Relaxed structures: I41/a BaMoO4(001) on Fm-3m MnSe(100)

2 cells of BaMoO4(001) on 2 of MnSe(100), with [1-10] along [01-1]; the film is strained by −3.3% and −3.5% in the plane and +3.2% along its normal. The learned potential PET-MAD placed the film on the substrate, for up to three pairs of terminations. DFT then relaxed up to 6 Å on each side of the interface, with the rest of the substrate held and the rest of the film rigid, and the same atoms of each slab alone.

The interface (12 Ba, 36 Mn, 12 Mo, 48 O and 36 Se atoms), relaxed in r2SCAN+rVV10:
144
Lattice="0 7.63 0 -7.6391 0 0 0 0 56" pbc="T T F"
Se -5.731 1.881 6.935
Se -1.911 1.881 6.935
Se -5.731 5.695 6.936
Se -1.912 5.695 6.936
Mn -3.822 3.79 7.159
Mn -0.002 3.79 7.159
Mn -3.822 7.606 7.159
Mn -0.003 7.606 7.159
Mn -5.729 1.881 9.687
Mn -1.909 1.881 9.687
Mn -5.729 5.696 9.688
Mn -1.909 5.696 9.688
Se -3.82 3.786 9.796
Se 0 3.786 9.796
Se -3.82 7.6 9.796
Se 0 7.6 9.796
Se -5.729 1.88 12.503
Se -1.91 1.88 12.503
Mn -3.82 3.788 12.503
Mn 0 3.788 12.503
Se -5.729 5.695 12.503
Se -1.91 5.695 12.503
Mn -3.82 7.603 12.503
Mn 0 7.603 12.503
Mn -5.729 1.885 15.202
Mn -1.91 1.885 15.202
Se -3.82 3.792 15.202
Se 0 3.792 15.202
Mn -5.729 5.7 15.202
Mn -1.91 5.7 15.202
Se -3.82 7.607 15.202
Se 0 7.607 15.202
Se -5.729 1.889 17.901
Se -1.91 1.889 17.901
Mn -3.82 3.797 17.901
Mn 0 3.797 17.901
Se -5.729 5.704 17.901
Se -1.91 5.704 17.901
Mn -3.82 7.612 17.901
Mn 0 7.612 17.901
Mn -5.729 1.894 20.6
Mn -1.91 1.894 20.6
Se -3.82 3.801 20.6
Se 0 3.801 20.6
Mn -5.729 5.709 20.6
Mn -1.91 5.709 20.6
Se -3.82 7.616 20.6
Se 0 7.616 20.6
Se -5.729 1.898 23.299
Se -1.91 1.898 23.299
Mn -3.82 3.806 23.299
Mn 0 3.806 23.299
Se -5.729 5.713 23.299
Se -1.91 5.713 23.299
Mn -3.82 7.621 23.299
Mn 0 7.621 23.299
Mn -1.889 1.942 26.029
Se -7.592 3.812 26.003
Se -3.865 3.773 26.004
Mn -5.708 5.757 26.029
Se -3.773 7.627 26.003
Se -0.045 7.588 26.004
Mn -5.75 1.816 26.073
Mn -1.931 5.631 26.073
Mn -3.695 0.109 28.655
Se -1.835 2.014 28.714
Mn -3.94 3.738 28.665
Mn -7.514 3.925 28.654
Se -5.654 5.829 28.714
Mn -0.12 7.552 28.664
Se -5.802 1.778 28.773
Se -1.982 5.592 28.772
O -4.285 3.549 30.841
O -0.466 7.362 30.84
O -3.32 0.252 30.857
O -7.139 4.07 30.857
Ba -1.879 3.52 31.793
Ba -5.7 7.34 31.793
Mo -5.739 3.636 31.858
Mo -1.92 7.447 31.858
O -6.123 2.14 32.726
O -2.303 5.95 32.725
O -1.638 1.135 32.998
O -5.456 4.954 32.997
O -3.423 3.053 34.023
O -7.242 6.869 34.023
O -4.27 0.263 34.088
O -0.45 4.079 34.087
Ba -7.582 1.661 35.069
Mo -3.784 1.664 35.056
Mo -7.603 5.479 35.056
Ba -3.762 5.475 35.069
O -2.387 1.279 36.074
O -5.16 2.099 36.072
O -6.206 5.094 36.074
O -1.341 5.915 36.072
O -7.07 0.195 37.301
O -0.476 3.184 37.301
O -3.25 4.01 37.301
O -4.296 7 37.301
Ba -5.683 3.595 38.315
Mo -1.864 3.594 38.319
Mo -5.684 7.409 38.319
Ba -1.864 7.41 38.315
O -5.273 1.167 39.335
O -2.276 2.206 39.336
O -1.453 4.982 39.335
O -6.095 6.021 39.336
O -0.364 0.298 40.556
O -7.182 3.076 40.554
O -4.183 4.113 40.556
O -3.363 6.891 40.554
Mo -7.593 1.688 41.571
Ba -3.774 1.687 41.577
Ba -7.593 5.502 41.577
Mo -3.773 5.503 41.571
O -6.206 1.279 42.591
O -1.341 2.099 42.589
O -2.387 5.094 42.591
O -5.16 5.915 42.589
O -3.25 0.195 43.818
O -4.296 3.184 43.818
O -7.07 4.01 43.818
O -0.476 7 43.818
Mo -5.683 3.597 44.833
Ba -1.865 3.599 44.831
Ba -5.684 7.413 44.831
Mo -1.863 7.412 44.833
O -1.426 1.166 45.841
O -6.118 2.215 45.846
O -5.246 4.981 45.841
O -2.299 6.03 45.846
O -4.213 0.257 47.073
O -3.332 3.122 47.076
O -0.394 4.072 47.073
O -7.151 6.937 47.076
Mo -3.775 1.69 48.038
Mo -7.595 5.505 48.038
Ba -7.596 1.69 48.107
Ba -3.776 5.505 48.107
O -2.405 1.274 49.05
O -5.148 2.105 49.047
O -6.224 5.089 49.05
O -1.328 5.92 49.047

The strained slab of I41/a BaMoO4(001) alone (12 Ba, 12 Mo and 48 O atoms), relaxed in r2SCAN+rVV10:
72
Lattice="0 7.63 0 -7.6391 0 0 0 0 32" pbc="T T F"
O -4.385 3.372 6.923
O -0.568 7.189 6.923
O -3.305 0.349 6.953
O -7.121 4.168 6.952
Ba -1.918 3.507 7.854
Mo -5.782 3.629 7.947
Ba -5.74 7.321 7.854
Mo -1.964 7.443 7.948
O -6.258 2.104 8.75
O -2.436 5.918 8.752
O -1.589 1.156 9.056
O -5.406 4.971 9.056
O -4.286 0.274 10.119
O -3.429 3.049 10.079
O -0.466 4.089 10.119
O -7.248 6.863 10.079
Ba -7.597 1.662 11.123
Mo -3.795 1.659 11.11
Mo -7.614 5.473 11.11
Ba -3.777 5.477 11.124
O -2.4 1.265 12.129
O -5.174 2.086 12.127
O -6.22 5.08 12.129
O -1.354 5.901 12.127
O -7.083 0.181 13.356
O -0.49 3.171 13.356
O -3.264 3.996 13.356
O -4.309 6.986 13.356
Ba -5.697 3.581 14.37
Mo -1.878 3.58 14.374
Mo -5.697 7.396 14.374
Ba -1.877 7.396 14.37
O -5.286 1.154 15.39
O -2.289 2.192 15.39
O -1.467 4.969 15.39
O -6.109 6.007 15.39
O -0.377 0.285 16.611
O -7.195 3.062 16.609
O -4.197 4.1 16.611
O -3.376 6.877 16.609
Mo -7.606 1.675 17.626
Ba -3.787 1.673 17.632
Ba -7.607 5.488 17.632
Mo -3.787 5.49 17.626
O -6.22 1.265 18.646
O -1.354 2.086 18.644
O -2.4 5.08 18.646
O -5.174 5.901 18.644
O -3.264 0.181 19.873
O -4.309 3.171 19.873
O -7.083 3.996 19.873
O -0.49 6.986 19.873
Mo -5.696 3.583 20.887
Ba -1.878 3.585 20.886
Ba -5.698 7.4 20.886
Mo -1.877 7.398 20.887
O -1.44 1.152 21.896
O -6.132 2.201 21.9
O -5.259 4.968 21.896
O -2.312 6.016 21.9
O -4.226 0.243 23.128
O -3.345 3.108 23.131
O -0.407 4.059 23.128
O -7.165 6.923 23.131
Mo -3.789 1.676 24.093
Mo -7.608 5.491 24.093
Ba -7.609 1.676 24.161
Ba -3.79 5.491 24.161
O -2.418 1.26 25.104
O -5.161 2.091 25.102
O -6.237 5.075 25.104
O -1.342 5.906 25.102
